Relaxed structures from a DFT study of one H2O molecule in hydrogenated amorphous silicon carbide (SiC:H) with 42% H (modelled as Si40C44H60)

They can include metastable forms, forms that only their symmetry keeps from distorting, and reference structures, such as a clean host or a free molecule. Many lattices were held, and may come from another functional. Learned potentials proposed many of the starting structures, and made any amorphous part.

A cell of the film with one added H2O (44 C, 62 H, 1 O and 40 Si atoms), relaxed in r2SCAN+rVV10:
147
Lattice="11.2553 -0.079 0.1815 -0.0796 11.4437 -0.0946 0.1815 -0.0948 11.2771" pbc="T T T"
Si 0.402 6.782 0.023
C 0.785 2.991 0.057
H 6.081 7.77 0.108
C 6.638 2.795 0.341
C 2.002 5.891 0.334
C 1.69 0.087 0.609
H 9.581 5.573 0.576
H 1.8 8.843 0.676
H 3.244 3.584 0.902
H 2.704 6.47 0.943
Si 7.9 1.574 1.002
Si 1.884 4.188 0.994
H 4.335 10.07 1.009
C 9.368 2.806 1.094
H 6.435 3.528 1.135
H 4.456 1.686 1.223
H 4.453 5.049 1.216
Si 8.867 7.997 1.167
Si 11.014 11.25 1.202
O 5.15 5.712 1.334
H 7.601 5.835 1.401
C 10.734 7.671 1.538
Si 11.003 2.039 1.57
C 8.044 9.682 1.624
H 8.983 3.665 1.66
H 0.012 8.647 1.676
H 6.983 9.415 1.753
C 7.931 6.638 2.07
C 4.187 1.402 2.243
Si 2.37 0.73 2.262
H 5.436 5.604 2.253
H 10.728 7.007 2.415
H 7.036 7.053 2.541
H 5.401 10.355 2.535
C 7.399 0.954 2.773
C 0.871 1.856 2.829
H 3.933 4.15 2.844
C 1.462 4.636 2.791
H 0.41 4.979 2.776
H 8.545 6.202 2.867
C 10.436 10.803 2.987
Si 8.496 10.889 3.034
Si 5.544 0.332 3.051
H 2.061 5.513 3.061
Si 4.274 2.852 3.454
H 8.541 3.421 3.535
H 9.668 8.155 3.82
H 2.112 10.065 3.782
C 2.018 11.156 3.768
Si 1.431 3.175 3.927
Si 0.366 0.508 4.009
Si 7.535 2.414 3.951
H 6.036 5.879 4.332
Si 10.149 9.46 4.337
C 5.854 3.117 4.356
H 6.968 8.211 4.638
C 2.978 2.441 4.723
C 5.025 0.321 4.883
C 8.636 10.402 4.872
Si 3.147 0.568 5.135
H 9.792 4.692 5.103
H 3.278 5.426 5.131
H 5.215 10.781 5.174
Si 5.716 4.753 5.26
H 0.872 8.576 5.365
Si 5.854 1.792 5.729
C 7.801 1.861 5.726
Si 7.612 9.08 5.665
Si 0.086 3.088 5.754
H 10.214 6.647 5.796
C 11.197 9.008 5.832
C 10.962 1.079 5.931
C 3.933 4.972 5.89
Si 9.098 0.492 6.099
C 9.881 4.166 6.06
H 0.223 9.988 6.207
Si 3.227 3.283 6.342
H 4.417 8.323 6.535
Si 8.268 3.459 6.643
H 3.992 5.694 6.709
H 6.235 10.97 6.653
C 6.808 4.756 6.79
H 10.151 4.926 6.801
Si 10.204 7.705 6.835
C 6.566 9.96 6.84
H 2.508 8.989 6.914
C 2.565 0.258 6.952
C 1.461 3.08 7.107
C 8.405 8.106 7.136
C 4.777 2.371 7.179
Si 1.022 1.224 7.281
H 2.774 7.125 7.474
Si 5.244 9.001 7.566
Si 7.297 6.504 7.73
H 0.169 6.098 7.847
C 8.772 0.047 7.896
Si 2.632 10.094 7.88
H 8.651 2.948 7.983
H 1.24 3.617 8.04
Si 3.973 0.875 8.069
Si 5.775 3.705 8.092
Si 7.875 9.851 8.123
H 7.925 0.692 8.195
H 2.358 5.726 8.399
C 10.964 6.956 8.399
H 10.482 9.782 8.433
C 4.396 10.49 8.409
H 9.589 0.341 8.544
C 2.712 6.766 8.508
C 5.92 7.532 8.627
H 8.392 4.487 8.724
H 6.758 2.92 8.875
C 8.195 5.506 9.049
C 0.496 0.855 9.07
H 3.022 2.679 9.188
Si 1.197 7.692 9.241
Si 4.449 6.552 9.29
H 10.839 1.352 9.447
C 4.831 4.72 9.357
C 1.596 9.553 9.376
Si 11.263 10.449 9.508
C 3.305 1.711 9.625
H 10.15 3.069 9.588
H 3.88 4.222 9.57
Si 9.673 6.353 9.691
H 7.562 5.423 9.947
C 7.171 9.951 9.927
Si 5.363 10.595 10.013
H 9.281 8.607 10.088
Si 7.001 8.114 10.182
H 4.115 1.945 10.321
H 5.416 4.595 10.281
H 5.578 0.575 10.472
Si 1.707 1.369 10.502
C 8.809 7.741 10.549
H 2.62 5.736 10.616
H 4.317 6.964 10.691
H 7.303 3.246 10.802
Si 10.578 3.523 10.94
C 10.492 5.357 11.038
Si 2.444 9.856 11.074
C 10.271 10.35 11.073
H 5.87 2.327 11.242
H 4.495 8.637 11.178
C 4.298 9.713 11.245
H 10.425 9.288 11.285
Si 8.384 10.654 11.293

A cell of the film with one added H2O (44 C, 62 H, 1 O and 40 Si atoms), relaxed in r2SCAN+rVV10:
147
Lattice="11.2553 -0.079 0.1815 -0.0796 11.4437 -0.0946 0.1815 -0.0948 11.2771" pbc="T T T"
Si 0.454 6.763 0.047
C 4.171 9.794 -0.006
C 0.838 2.972 0.083
H 6.135 7.752 0.133
C 6.691 2.791 0.377
C 2.054 5.872 0.358
C 1.742 0.068 0.635
H 9.631 5.554 0.6
H 1.857 8.823 0.702
H 3.3 3.567 0.924
Si 7.951 1.558 1.031
Si 1.939 4.169 1.018
H 2.754 6.452 0.968
H 4.389 10.059 1.035
C 9.421 2.788 1.121
H 4.508 1.664 1.25
H 6.505 3.527 1.173
Si 8.922 7.978 1.192
Si 11.066 11.231 1.228
H 4.495 5.087 1.281
O 5.156 5.781 1.423
H 7.628 5.831 1.416
Si 11.056 2.02 1.597
C 10.789 7.655 1.562
C 8.096 9.663 1.649
H 9.038 3.646 1.689
H 0.068 8.631 1.697
H 7.036 9.396 1.778
C 7.99 6.613 2.092
Si 2.422 0.71 2.289
C 4.24 1.379 2.269
H 5.48 5.627 2.324
H 10.784 6.992 2.441
H 7.115 7.031 2.597
H 5.455 10.333 2.564
C 7.451 0.934 2.8
C 1.52 4.617 2.815
H 0.469 4.964 2.801
C 0.924 1.837 2.854
H 3.989 4.126 2.864
H 8.62 6.149 2.862
C 10.488 10.784 3.012
Si 5.597 0.31 3.079
H 2.123 5.492 3.084
Si 8.548 10.87 3.06
Si 4.327 2.831 3.479
H 8.596 3.4 3.562
H 9.718 8.136 3.845
H 2.164 10.046 3.81
C 2.07 11.137 3.794
Si 0.419 0.489 4.035
Si 7.587 2.394 3.978
Si 1.485 3.156 3.952
C 5.907 3.097 4.383
H 6.09 5.859 4.359
Si 10.202 9.441 4.361
C 3.031 2.422 4.749
H 7.019 8.194 4.665
C 5.077 0.302 4.91
C 8.689 10.383 4.897
H 9.844 4.673 5.125
Si 3.199 0.55 5.161
H 3.332 5.407 5.156
H 5.267 10.762 5.202
Si 5.769 4.734 5.286
H 0.925 8.557 5.39
Si 7.665 9.061 5.691
Si 5.906 1.773 5.756
C 7.854 1.842 5.754
Si 0.139 3.07 5.779
H 10.266 6.628 5.821
C 3.986 4.954 5.915
C 11.25 8.989 5.857
C 11.015 1.061 5.956
Si 9.151 0.473 6.125
C 9.934 4.148 6.083
H 0.275 9.97 6.231
Si 3.28 3.265 6.368
H 4.471 8.306 6.56
Si 8.322 3.44 6.668
H 4.044 5.675 6.734
H 6.289 10.953 6.68
C 6.861 4.738 6.816
H 10.203 4.909 6.822
Si 10.256 7.687 6.86
H 2.562 8.971 6.94
C 6.619 9.942 6.866
C 2.618 0.24 6.978
C 1.513 3.062 7.133
C 4.829 2.353 7.206
C 8.458 8.088 7.161
Si 1.074 1.206 7.306
H 2.827 7.106 7.499
Si 5.298 8.983 7.592
Si 7.35 6.486 7.756
C 8.826 0.028 7.923
H 0.223 6.079 7.871
Si 2.685 10.076 7.906
H 8.707 2.931 8.008
Si 4.026 0.857 8.095
H 1.292 3.599 8.065
Si 5.828 3.687 8.12
Si 7.929 9.833 8.149
H 7.979 0.673 8.222
H 2.412 5.707 8.425
C 11.018 6.937 8.423
C 4.449 10.473 8.434
C 2.765 6.747 8.534
H 10.535 9.762 8.459
H 9.644 0.322 8.569
C 5.973 7.514 8.653
H 8.445 4.468 8.75
H 6.812 2.901 8.902
C 0.549 0.837 9.096
C 8.248 5.488 9.075
H 3.075 2.661 9.215
Si 4.502 6.535 9.316
Si 1.25 7.674 9.266
C 4.885 4.702 9.385
C 1.65 9.535 9.402
H 10.891 1.333 9.473
Si 11.316 10.43 9.534
H 10.201 3.048 9.616
H 3.934 4.204 9.599
C 3.357 1.692 9.651
Si 9.726 6.334 9.716
H 7.616 5.405 9.973
C 7.225 9.934 9.952
Si 5.418 10.58 10.038
H 9.335 8.589 10.112
Si 7.054 8.096 10.207
H 4.167 1.925 10.348
H 5.469 4.577 10.31
H 5.636 0.56 10.495
Si 1.759 1.35 10.528
H 2.672 5.718 10.639
C 8.863 7.723 10.574
H 4.369 6.948 10.717
H 7.355 3.232 10.831
Si 10.63 3.504 10.966
C 10.543 5.338 11.063
Si 2.498 9.837 11.1
C 10.323 10.332 11.098
H 4.552 8.623 11.207
H 5.914 2.333 11.29
H 10.477 9.27 11.31
Si 8.436 10.637 11.319

A cell of the film with one added H2O (44 C, 62 H, 1 O and 40 Si atoms), relaxed in r2SCAN+rVV10:
147
Lattice="11.2553 -0.079 0.1815 -0.0796 11.4437 -0.0946 0.1815 -0.0948 11.2771" pbc="T T T"
C 0.782 2.969 0.03
Si 0.364 6.747 0.031
H 6.087 7.78 0.042
C 6.614 2.792 0.346
C 1.983 5.883 0.352
H 9.549 5.522 0.519
C 1.684 0.068 0.588
H 1.741 8.833 0.678
H 7.257 5.989 0.813
H 3.246 3.553 0.86
Si 7.886 1.553 0.978
Si 1.899 4.159 0.974
H 2.66 6.452 0.998
H 4.335 9.931 0.985
C 9.361 2.776 1.056
Si 8.782 7.94 1.075
H 4.443 1.666 1.188
H 6.39 3.481 1.175
Si 11.007 11.227 1.182
Si 10.998 2.018 1.544
C 10.623 7.582 1.536
H 8.976 3.638 1.618
C 8.007 9.638 1.592
C 7.693 6.512 1.671
H 6.938 9.408 1.728
H 11.126 8.475 1.914
Si 2.366 0.716 2.238
C 4.181 1.39 2.211
H 8.247 5.785 2.268
H 6.847 6.858 2.277
H 10.569 6.883 2.384
H 5.376 10.34 2.49
C 7.39 0.923 2.744
C 0.861 1.832 2.808
H 4 4.158 2.761
C 1.463 4.601 2.773
H 0.411 4.941 2.753
Si 5.533 0.314 3.014
H 2.06 5.476 3.05
C 10.428 10.774 2.959
Si 8.484 10.857 2.999
Si 4.284 2.856 3.409
H 8.575 3.359 3.495
H 2.115 10.041 3.743
C 2.016 11.131 3.736
H 9.681 8.136 3.808
Si 7.542 2.392 3.921
Si 1.43 3.145 3.912
Si 0.364 0.48 3.982
H 7.814 6.64 4.167
C 5.86 3.097 4.332
H 5.896 5.888 4.333
Si 10.147 9.448 4.318
O 8.424 5.933 4.424
H 6.926 8.243 4.591
C 2.989 2.42 4.688
C 5.027 0.292 4.846
C 8.628 10.384 4.841
H 9.08 6.359 5.004
Si 3.151 0.541 5.1
H 9.825 4.554 5.1
H 5.218 10.75 5.13
Si 5.7 4.731 5.243
H 3.261 5.385 5.151
H 0.877 8.592 5.36
Si 7.602 9.076 5.636
Si 5.857 1.763 5.694
C 7.804 1.834 5.696
Si 0.104 3.035 5.756
H 10.346 6.635 5.827
C 11.197 9.017 5.822
C 10.968 1.034 5.908
C 3.919 4.923 5.902
Si 9.099 0.473 6.067
C 9.906 4.096 6.087
H 0.213 10.006 6.185
Si 3.23 3.234 6.325
H 4.404 8.296 6.499
Si 8.263 3.425 6.627
H 6.211 10.941 6.632
H 3.985 5.638 6.727
C 6.789 4.713 6.778
H 10.18 4.886 6.793
Si 10.225 7.721 6.843
C 6.55 9.934 6.815
C 2.567 0.21 6.922
H 2.49 8.935 6.914
C 1.477 3.02 7.099
C 8.401 8.072 7.082
C 4.782 2.317 7.153
Si 1.026 1.172 7.262
H 2.783 7.103 7.514
Si 5.231 8.964 7.538
Si 7.287 6.452 7.689
H 0.188 6.098 7.805
C 8.771 0.026 7.863
Si 2.621 10.054 7.864
Si 3.97 0.832 8.042
H 8.597 2.896 7.974
H 1.254 3.561 8.028
Si 5.765 3.656 8.073
Si 7.865 9.841 8.091
H 7.927 0.674 8.163
H 2.356 5.705 8.434
C 10.979 6.942 8.383
H 10.466 9.749 8.423
C 4.385 10.445 8.392
H 9.589 0.312 8.512
C 2.713 6.742 8.548
C 5.912 7.492 8.592
H 8.398 4.45 8.691
H 6.737 2.886 8.884
C 8.202 5.474 9.007
C 0.49 0.817 9.05
H 3.018 2.635 9.153
C 4.791 4.659 9.323
Si 4.463 6.499 9.289
Si 1.189 7.671 9.258
H 10.837 1.325 9.414
C 1.582 9.527 9.367
H 10.152 3.03 9.55
H 3.805 4.205 9.46
Si 11.249 10.418 9.499
C 3.3 1.67 9.596
Si 9.676 6.324 9.647
H 7.568 5.393 9.904
C 7.158 9.94 9.888
H 9.292 8.6 9.987
Si 5.339 10.552 9.999
Si 7.003 8.103 10.107
H 4.109 1.912 10.291
H 5.303 4.467 10.277
H 5.537 0.522 10.498
Si 1.702 1.343 10.479
C 8.812 7.742 10.453
H 2.625 5.773 10.645
H 4.395 6.856 10.719
H 7.285 3.28 10.837
Si 10.575 3.487 10.901
C 10.477 5.322 10.995
H 4.437 8.56 11.079
Si 2.421 9.83 11.066
C 10.256 10.318 11.063
H 5.858 2.324 11.22
C 4.273 9.637 11.212
H 10.404 9.255 11.282
Si 8.366 10.627 11.268

A cell of the film with one added H2O (44 C, 62 H, 1 O and 40 Si atoms), relaxed in r2SCAN+rVV10:
147
Lattice="11.3069 0.6532 0.2007 0.643 11.8084 0.0345 0.1989 0.0314 11.1319" pbc="T T T"
C 3.986 2.859 0.398
Si 8.936 5.259 0.351
H 11.129 6.172 0.546
H 3.043 10.391 0.492
H 3.584 1.866 0.609
C 10.315 12.176 0.558
H 1.627 6.106 0.7
Si 9.087 2.145 0.803
C 7.167 2.273 0.775
Si 5.683 5.444 0.94
H 5.406 6.913 0.933
Si 1.451 8.522 0.892
C 10.848 9.272 1.059
Si 6.551 0.582 1.235
C 10.323 6.092 1.286
H 1.537 4.373 1.43
C 7.437 5.128 1.618
H 5.526 10.258 1.657
H 5.203 0.717 1.804
Si 3.957 4.054 1.82
C 8.179 8.249 1.856
Si 10.066 7.825 2.043
Si 10.057 10.932 2.009
H 10.7 5.444 2.083
H 3.019 1.06 2.191
Si 7.499 3.352 2.292
C 2.189 4.483 2.299
C 9.295 2.817 2.531
C 8.21 11.418 2.537
H 10.093 3.557 2.616
C 2.141 8.519 2.619
H 2.074 5.479 2.728
Si 7.553 6.649 2.681
C 5.609 9.979 2.718
H 2.789 7.654 2.813
H 5.011 9.069 2.803
H 2.739 9.423 2.787
H 1.86 3.751 3.046
Si 7.482 9.735 3.011
C 3.444 1.106 3.198
H 9.398 2.076 3.325
H 0.448 6.216 3.277
Si 4.613 2.61 3.454
H 5.328 5.87 3.487
C 6.527 2.496 3.595
H 8.67 6.434 3.649
H 5.4 7.617 3.642
C 5.995 6.71 3.726
C 11.001 7.613 3.78
Si 0.716 8.555 3.806
C 10.883 10.672 3.754
Si 4.827 11.302 3.844
H 2.583 1.293 3.862
H 11.48 11.576 3.978
Si 7.077 0.744 4.062
O 0.394 0.984 4.557
H 8.068 4.899 4.555
H 3.774 10.583 4.629
H 3.306 5.625 4.799
H 11.206 2.464 4.863
C 8.025 9.648 4.915
H 0.952 4.25 4.975
C 6.131 11.931 4.994
H 9.271 1.304 5.146
C 4.505 3.211 5.216
Si 6.401 3.354 5.249
H 1.292 8.7 5.174
Si 9.631 10.684 5.212
H 0.325 0.541 5.42
C 8.443 0.619 5.354
C 7.476 4.848 5.484
Si 6.598 6.493 5.469
Si 10.394 7.181 5.606
H 1.534 2.78 5.72
Si 3.271 4.477 5.758
Si 8.277 8.03 5.841
C 1.492 3.868 5.853
Si 6.702 10.514 6.044
Si 4.875 1.534 6.069
H 9.491 3.347 6.119
H 2.6 0.787 6.274
H 11.469 7.905 6.332
H 5.615 9.517 6.302
H 5.482 6.564 6.446
C 6.533 2.147 6.638
Si 8.815 4.529 6.752
C 3.374 0.994 7.026
H 10.923 9.51 7.01
C 10.211 10.338 6.997
Si 7.769 0.853 7.103
H 3.644 5.066 7.066
C 10.172 5.817 7.069
H 0.789 11.719 7.058
H 11.11 2.524 7.3
Si 0.426 4.186 7.382
H 2.651 7.999 7.482
H 4.151 11.886 7.634
H 2.984 1.772 7.693
C 8.351 8.146 7.713
C 7.421 11.152 7.692
H 5.46 4.283 7.829
Si 11.037 11.651 8.031
Si 6.417 3.176 8.072
Si 8.74 9.862 8.135
C 11.107 3.168 8.181
H 7.378 7.917 8.16
H 11.503 8.427 8.239
H 6.535 6.262 8.321
C 8.066 4.006 8.38
H 3.182 10.61 8.5
Si 9.658 7.015 8.555
C 2.759 7.909 8.575
C 9.005 1.004 8.684
H 0.555 2.079 8.652
H 2.483 4.302 8.739
C 1.516 4.819 8.832
H 3.817 7.678 8.767
H 4.611 2.167 9.042
Si 9.456 2.918 9.06
C 11.216 7.896 9.16
Si 6.482 11.926 9.226
C 5.674 1.978 9.255
Si 7.301 5.474 9.31
Si 2.367 9.64 9.259
H 5.138 11.301 9.342
Si 1.62 6.624 9.351
C 11.871 10.788 9.434
H 1.031 4.371 9.719
H 5.026 4.9 9.879
C 9.133 9.775 9.975
C 8.626 6.535 10.134
Si 10.86 9.367 10.24
H 0.877 0.772 10.299
Si 9.183 11.641 10.32
C 5.984 4.737 10.395
H 3.617 3.289 10.675
H 6.716 8.542 10.692
Si 0.916 11.259 10.676
Si 5.934 2.883 10.832
C 9.803 3.568 10.816
C 7.37 11.573 10.8
H 10.899 3.674 10.892
Si 8.168 8.332 10.968
H 7.182 10.518 11.001
C 2.336 10.061 11.127
C 2.125 6.932 11.151
H 3.231 6.925 11.162

A cell of the film with one added H2O (44 C, 62 H, 1 O and 40 Si atoms), relaxed in r2SCAN+rVV10:
147
Lattice="11.3069 0.6532 0.2007 0.643 11.8084 0.0345 0.1989 0.0314 11.1319" pbc="T T T"
Si 8.938 5.263 0.348
C 3.98 2.866 0.397
H 11.125 6.184 0.531
H 3.055 10.382 0.482
C 10.303 12.178 0.548
H 3.566 1.872 0.581
H 1.626 6.105 0.694
Si 9.075 2.144 0.791
C 7.161 2.275 0.778
Si 5.685 5.447 0.941
H 5.402 6.913 0.939
Si 1.456 8.529 0.884
C 10.852 9.278 1.063
Si 6.559 0.578 1.238
C 10.327 6.098 1.279
H 1.543 4.356 1.434
C 7.439 5.132 1.618
H 5.533 10.259 1.664
H 5.215 0.717 1.815
Si 3.961 4.056 1.822
C 8.184 8.25 1.861
O 0.598 0.526 1.953
Si 10.072 7.83 2.043
Si 10.074 10.939 2.01
H 3.156 1.063 2.147
H 10.718 5.452 2.071
H 1.434 0.86 2.309
Si 7.495 3.357 2.286
C 2.194 4.489 2.302
H 11.226 1.848 2.353
C 9.303 2.83 2.527
C 8.22 11.422 2.543
H 10.047 3.624 2.627
C 2.144 8.524 2.614
H 2.076 5.496 2.703
Si 7.556 6.651 2.685
C 5.619 9.978 2.724
H 2.8 7.664 2.806
H 5.02 9.069 2.808
H 2.733 9.433 2.782
Si 7.495 9.736 3.018
H 1.864 3.783 3.073
C 3.477 1.105 3.191
H 0.446 6.208 3.279
H 9.376 2.143 3.373
Si 4.639 2.622 3.459
H 5.332 5.865 3.49
C 6.543 2.502 3.603
H 5.393 7.612 3.635
H 8.671 6.429 3.653
C 5.994 6.709 3.727
H 2.598 1.323 3.825
C 11.002 7.608 3.781
Si 0.723 8.546 3.807
C 10.888 10.668 3.772
Si 4.85 11.293 3.856
H 11.511 11.553 3.994
Si 7.095 0.746 4.069
H 8.059 4.907 4.565
H 3.779 10.597 4.635
H 3.282 5.599 4.791
C 8.032 9.651 4.92
H 0.926 4.24 4.97
C 6.146 11.934 5
H 9.297 1.308 5.177
C 4.506 3.203 5.218
H 1.304 8.681 5.173
Si 9.641 10.684 5.228
Si 6.405 3.357 5.261
C 8.46 0.625 5.362
C 7.467 4.856 5.494
Si 6.591 6.501 5.473
Si 10.392 7.179 5.609
H 1.47 2.746 5.698
Si 3.251 4.452 5.75
C 1.471 3.837 5.835
Si 8.278 8.032 5.845
Si 4.882 1.531 6.075
H 9.471 3.343 6.127
Si 6.712 10.514 6.051
H 2.602 0.751 6.3
H 11.466 7.904 6.334
H 5.617 9.522 6.3
H 5.47 6.576 6.445
C 6.537 2.146 6.644
Si 8.81 4.527 6.756
C 3.381 0.997 7.035
H 10.927 9.512 7.022
C 10.211 10.336 7.01
H 0.769 11.728 7.027
Si 7.777 0.854 7.113
H 3.615 5.044 7.059
C 10.168 5.815 7.07
H 11.097 2.518 7.288
Si 0.417 4.173 7.376
H 2.635 7.992 7.47
H 2.982 1.791 7.677
C 8.348 8.145 7.716
C 7.424 11.153 7.697
H 4.165 11.91 7.675
H 5.452 4.279 7.831
Si 11.051 11.66 8.032
Si 6.415 3.176 8.077
Si 8.743 9.859 8.141
C 11.098 3.161 8.173
H 7.375 7.916 8.163
H 11.497 8.427 8.243
H 6.528 6.263 8.326
C 8.06 4.008 8.387
H 3.169 10.604 8.476
H 0.545 2.069 8.642
Si 9.657 7.015 8.556
C 2.749 7.908 8.562
C 9 1.005 8.689
H 2.477 4.298 8.734
C 1.511 4.816 8.822
H 3.809 7.681 8.75
H 4.606 2.163 9.046
Si 9.452 2.915 9.058
C 11.211 7.895 9.164
Si 2.358 9.641 9.249
Si 6.483 11.923 9.23
C 5.67 1.977 9.258
Si 7.298 5.476 9.313
Si 1.616 6.623 9.344
H 5.139 11.296 9.344
C 11.866 10.795 9.447
H 1.022 4.367 9.707
H 5.022 4.904 9.883
C 9.13 9.773 9.98
C 8.623 6.537 10.136
H 0.871 0.769 10.243
Si 10.863 9.375 10.24
Si 9.185 11.64 10.32
C 5.981 4.738 10.398
H 3.619 3.312 10.677
H 6.715 8.541 10.703
Si 0.934 11.275 10.701
Si 5.929 2.884 10.832
C 9.801 3.569 10.817
C 7.368 11.572 10.804
H 10.897 3.667 10.894
Si 8.169 8.335 10.97
H 7.179 10.517 11.006
C 2.125 6.931 11.145
C 2.348 10.057 11.111
H 3.231 6.924 11.155

A cell of the film with one added H2O (44 C, 62 H, 1 O and 40 Si atoms), relaxed in r2SCAN+rVV10:
147
Lattice="11.3069 0.6532 0.2007 0.643 11.8084 0.0345 0.1989 0.0314 11.1319" pbc="T T T"
Si 8.934 5.264 0.348
C 3.982 2.839 0.408
H 11.125 6.176 0.534
H 3.053 10.409 0.466
C 10.328 12.19 0.545
H 3.656 1.816 0.621
H 1.613 6.128 0.696
Si 9.112 2.16 0.811
C 7.171 2.28 0.778
H 1.643 1.9 0.884
Si 5.683 5.441 0.942
H 5.382 6.905 0.94
Si 1.457 8.544 0.876
C 10.854 9.284 1.059
Si 6.568 0.588 1.238
O 0.818 1.573 1.276
C 10.324 6.1 1.279
H 1.532 4.416 1.479
C 7.435 5.135 1.618
H 5.542 10.278 1.662
H 5.222 0.717 1.821
Si 3.964 4.046 1.826
C 8.186 8.254 1.856
Si 10.074 7.834 2.039
Si 10.081 10.95 2
H 10.705 5.448 2.072
H 3.059 0.994 2.201
H 0.91 1.736 2.225
Si 7.493 3.358 2.294
C 2.218 4.546 2.32
C 9.282 2.838 2.543
C 8.23 11.426 2.539
H 10.062 3.595 2.625
C 2.152 8.542 2.604
H 2.155 5.57 2.688
Si 7.555 6.656 2.682
C 5.627 9.981 2.718
H 2.818 7.69 2.792
H 5.033 9.068 2.787
H 2.737 9.455 2.772
Si 7.502 9.74 3.009
H 1.879 3.886 3.127
C 3.451 1.081 3.215
H 0.454 6.225 3.272
H 9.389 2.115 3.353
Si 4.618 2.599 3.462
H 5.327 5.878 3.486
C 6.524 2.497 3.599
H 5.398 7.625 3.639
H 8.671 6.435 3.651
C 5.994 6.719 3.725
C 11.007 7.622 3.776
Si 0.733 8.558 3.801
C 10.911 10.693 3.76
H 2.585 1.279 3.873
Si 4.851 11.281 3.865
H 11.524 11.581 4.007
Si 7.095 0.749 4.067
H 8.054 4.9 4.558
H 3.802 10.56 4.651
H 3.289 5.604 4.816
C 8.044 9.654 4.911
H 0.925 4.248 4.974
C 6.15 11.928 5.001
H 9.29 1.324 5.175
C 4.497 3.195 5.219
H 1.312 8.692 5.167
Si 9.648 10.693 5.219
Si 6.396 3.355 5.255
C 8.462 0.63 5.36
C 7.461 4.854 5.487
Si 6.594 6.504 5.468
Si 10.398 7.182 5.605
H 1.464 2.749 5.698
C 1.468 3.839 5.837
Si 3.251 4.446 5.762
Si 8.284 8.034 5.839
Si 6.722 10.512 6.048
Si 4.883 1.524 6.077
H 9.465 3.341 6.124
H 2.606 0.731 6.311
H 11.479 7.899 6.33
H 5.637 9.51 6.297
H 5.476 6.583 6.444
C 6.535 2.146 6.643
Si 8.805 4.527 6.751
C 3.384 0.99 7.043
H 10.929 9.511 7.013
C 10.213 10.335 6.999
H 0.777 11.726 7.028
Si 7.779 0.856 7.111
H 3.614 5.024 7.077
C 10.164 5.816 7.064
H 11.087 2.523 7.282
Si 0.411 4.175 7.375
H 2.643 7.988 7.468
H 2.981 1.792 7.673
C 8.348 8.147 7.711
C 7.428 11.154 7.696
H 4.173 11.913 7.694
H 5.448 4.277 7.831
Si 11.051 11.656 8.022
Si 6.413 3.176 8.076
Si 8.745 9.861 8.137
C 11.09 3.164 8.167
H 7.373 7.919 8.154
H 11.49 8.422 8.242
H 6.519 6.266 8.328
C 8.056 4.012 8.384
H 3.163 10.598 8.46
H 0.54 2.072 8.633
Si 9.65 7.011 8.553
C 2.752 7.901 8.561
C 9.005 1.006 8.688
H 2.466 4.287 8.743
C 1.504 4.813 8.827
H 3.811 7.67 8.753
H 4.608 2.162 9.044
Si 9.449 2.921 9.061
C 11.206 7.886 9.162
Si 2.358 9.636 9.239
Si 6.489 11.922 9.231
C 5.671 1.976 9.26
Si 7.291 5.477 9.313
Si 1.613 6.621 9.343
C 11.861 10.769 9.428
H 5.147 11.291 9.351
H 1.006 4.37 9.709
H 5.013 4.897 9.886
C 9.131 9.777 9.977
H 0.854 0.736 10.089
C 8.616 6.539 10.134
Si 10.859 9.366 10.235
Si 9.191 11.647 10.318
C 5.974 4.735 10.398
Si 0.923 11.277 10.642
H 3.603 3.235 10.676
H 6.711 8.547 10.703
Si 5.941 2.883 10.833
C 9.799 3.58 10.813
C 7.376 11.576 10.807
H 10.893 3.683 10.893
Si 8.166 8.337 10.967
H 7.189 10.522 11.011
C 2.123 6.944 11.141
C 2.344 10.081 11.102
H 3.228 6.927 11.154
